Relaxed surfaces of VY3O6 (Ia-3)

Miller indices refer to the conventional cell with roughly a = 10.3 Å. A slab's termination, or an adsorbate's site, needn't be the most stable one. Unless it was free, the lattice is the bulk crystal's, which may come from another functional.

A (111) slab with NH3 added as an adsorbate (3 H, 1 N, 72 O, 12 V and 36 Y atoms, net moment 24 μB), relaxed in r2SCAN+U with the first 40 atoms held:
124
Lattice="14.5967 0 0 7.2983 12.6411 0 0 0 23.2973" pbc="T T F"
O 14.563 1.858 6.456
O 8.909 11.748 6.461
O 20.315 11.698 6.483
O 3.701 1.934 6.741
O 11.06 2.247 6.74
O 7.109 8.485 6.727
O 7.044 1.979 6.91
O 9.274 5.077 6.871
O 5.459 5.526 6.887
O 12.321 5.131 7.028
O 12.845 12.063 7.014
O 18.612 8.14 7.055
Y 9.072 2.855 7.222
Y 5.244 3.314 7.228
Y 7.487 6.449 7.191
V 14.595 0.006 7.263
Y 11.325 0.143 7.322
Y 1.747 2.762 7.315
Y 8.816 9.748 7.301
Y 12.984 3.007 7.499
V 10.751 6.067 7.549
Y 20.109 9.762 7.54
Y 10.693 12.536 7.509
V 7.208 0.141 7.573
V 3.802 6.328 7.582
Y 14.221 6.124 7.686
Y 16.791 9.242 7.708
Y 12.814 9.953 7.71
O 16.256 7.051 7.836
O 14.976 10.545 7.842
O 9.45 7.556 7.946
O 12.806 7.778 7.864
O 9.148 0.682 8.02
O 3.315 4.365 8.036
O 10.716 10.339 8.248
O 14.873 4.1 8.26
O 18.193 10.833 8.264
O 1.595 0.949 8.489
O 12.966 0.935 8.485
O 7.333 10.764 8.511
O 7.236 6.128 9.326
O 5.768 3.265 9.381
O 8.883 3.35 9.367
O 6.997 0.082 9.595
O 11.009 6.026 9.556
O 3.868 6.533 9.615
O 16.639 9.197 9.848
O 19.773 9.297 9.842
O 11.273 12.473 9.842
O 12.763 3.54 9.85
O 14.245 6.188 9.874
O 12.843 9.873 9.895
Y 9.123 7.12 10.149
Y 12.494 7.623 10.138
Y 8.879 1.182 10.194
Y 3.886 4.362 10.194
Y 16.344 6.997 10.173
Y 14.958 10.653 10.166
V 7.301 4.222 10.39
V 14.593 4.212 10.393
V 10.954 10.537 10.389
V 18.259 10.543 10.385
Y 2.116 0.809 10.617
Y 5.475 1.318 10.623
Y 12.85 1.417 10.629
Y 10.722 4.076 10.591
Y 5.724 7.265 10.592
Y 6.949 10.425 10.63
O 14.958 2.226 10.918
O 10.628 8.601 10.924
O 9.06 11.226 10.918
O 16.727 11.792 10.903
O 19.873 11.871 10.948
O 16.442 4.898 10.961
O 10.733 1.909 11.184
O 3.587 2.406 11.204
O 7.61 8.349 11.202
O 5.729 5.095 11.415
O 8.843 5.185 11.401
O 7.358 2.322 11.454
O 12.976 7.448 12.271
O 16.209 7.54 12.302
O 18.303 10.217 12.35
O 14.609 10.261 12.302
O 14.324 4.318 12.548
O 11.2 10.717 12.535
O 5.158 0.841 12.81
O 11.282 4.068 12.758
O 5.474 7.759 12.778
O 1.964 0.717 12.948
O 12.995 1.332 12.987
O 6.964 10.537 12.97
Y 14.997 2.302 13.095
Y 9.116 11.145 13.089
Y 19.716 11.796 13.146
V 10.761 2.117 13.206
V 3.763 2.283 13.23
V 7.411 8.292 13.224
Y 11.213 8.526 13.248
Y 16.406 11.321 13.216
Y 16.214 5.434 13.27
Y 17.904 8.306 13.424
Y 12.847 5.664 13.466
V 14.613 8.412 13.503
Y 13.103 11.316 13.465
Y 7.07 1.985 13.578
Y 9.351 5.127 13.557
Y 5.521 5.551 13.559
O 10.57 0.313 13.717
O 2.268 3.326 13.772
O 9.079 9.021 13.767
O 9.114 2.914 13.898
O 5.271 3.323 13.884
O 7.552 6.445 13.893
O 18.137 6.197 14.012
O 14.8 12.584 14.03
O 10.902 6.499 14.059
O 14.644 6.611 14.313
O 13.035 9.306 14.3
O 16.325 9.441 14.361
H 17.981 10.31 15.5
N 18.88 10.811 15.522
H 18.639 11.727 15.894
H 19.456 10.35 16.218

A (111) slab (72 O, 12 V and 36 Y atoms, net moment 24 μB), relaxed in r2SCAN+U with the first 40 atoms held:
120
Lattice="14.5967 0 0 7.2983 12.6411 0 0 0 23.2973" pbc="T T F"
O 14.563 1.858 6.456
O 8.909 11.748 6.461
O 20.315 11.698 6.483
O 3.701 1.934 6.741
O 11.06 2.247 6.74
O 7.109 8.485 6.727
O 7.044 1.979 6.91
O 9.274 5.077 6.871
O 5.459 5.526 6.887
O 12.321 5.131 7.028
O 12.845 12.063 7.014
O 18.612 8.14 7.055
Y 9.072 2.855 7.222
Y 5.244 3.314 7.228
Y 7.487 6.449 7.191
V 14.595 0.006 7.263
Y 11.325 0.143 7.322
Y 1.747 2.762 7.315
Y 8.816 9.748 7.301
Y 12.984 3.007 7.499
V 10.751 6.067 7.549
Y 20.109 9.762 7.54
Y 10.693 12.536 7.509
V 7.208 0.141 7.573
V 3.802 6.328 7.582
Y 14.221 6.124 7.686
Y 16.791 9.242 7.708
Y 12.814 9.953 7.71
O 16.256 7.051 7.836
O 14.976 10.545 7.842
O 9.45 7.556 7.946
O 12.806 7.778 7.864
O 9.148 0.682 8.02
O 3.315 4.365 8.036
O 10.716 10.339 8.248
O 14.873 4.1 8.26
O 18.193 10.833 8.264
O 1.595 0.949 8.489
O 12.966 0.935 8.485
O 7.333 10.764 8.511
O 7.221 6.134 9.331
O 5.765 3.268 9.38
O 8.873 3.344 9.369
O 6.999 0.08 9.597
O 10.997 6.022 9.555
O 3.866 6.536 9.613
O 12.75 3.542 9.842
O 11.265 12.483 9.828
O 14.245 6.19 9.872
O 16.693 9.224 9.876
O 19.747 9.298 9.864
O 12.891 9.844 9.869
Y 9.113 7.12 10.146
Y 12.494 7.631 10.126
Y 8.876 1.173 10.201
Y 3.883 4.361 10.195
Y 16.347 6.996 10.18
Y 14.954 10.658 10.177
V 7.29 4.219 10.393
V 14.591 4.22 10.39
V 10.945 10.547 10.38
V 18.24 10.541 10.402
Y 2.108 0.819 10.61
Y 5.468 1.318 10.62
Y 12.839 1.442 10.607
Y 10.706 4.076 10.588
Y 5.708 7.266 10.61
Y 6.931 10.434 10.642
O 14.946 2.228 10.914
O 16.434 4.897 10.949
O 10.613 8.599 10.879
O 8.985 11.28 10.923
O 19.762 11.859 10.903
O 16.731 11.781 10.959
O 10.724 1.906 11.182
O 3.584 2.412 11.198
O 7.592 8.355 11.216
O 5.716 5.096 11.427
O 8.83 5.184 11.402
O 7.348 2.321 11.452
O 12.993 7.491 12.263
O 16.234 7.517 12.297
O 14.574 10.296 12.303
O 11.193 10.741 12.393
O 14.31 4.326 12.53
O 18.292 10.241 12.543
O 5.141 0.84 12.797
O 11.27 4.062 12.758
O 5.475 7.752 12.813
O 12.955 1.383 12.948
O 6.944 10.716 12.949
O 2.002 0.755 12.961
Y 14.984 2.315 13.089
Y 9.086 11.18 13.073
Y 19.676 11.865 13.084
V 10.759 2.117 13.212
V 3.721 2.262 13.229
V 7.414 8.191 13.225
Y 11.186 8.543 13.211
Y 16.194 5.438 13.276
Y 16.375 11.316 13.283
Y 12.837 5.685 13.445
Y 17.865 8.296 13.483
V 14.588 8.437 13.514
Y 13.068 11.33 13.459
Y 7.047 1.982 13.582
Y 9.35 5.1 13.552
Y 5.487 5.521 13.579
O 9.042 9.046 13.725
O 10.558 0.317 13.759
O 2.246 3.336 13.768
O 9.103 2.901 13.89
O 5.245 3.308 13.888
O 7.543 6.404 13.907
O 18.12 6.184 14.043
O 10.875 6.517 13.994
O 14.758 12.588 14.061
O 14.608 6.602 14.308
O 12.93 9.34 14.298
O 16.168 9.372 14.326
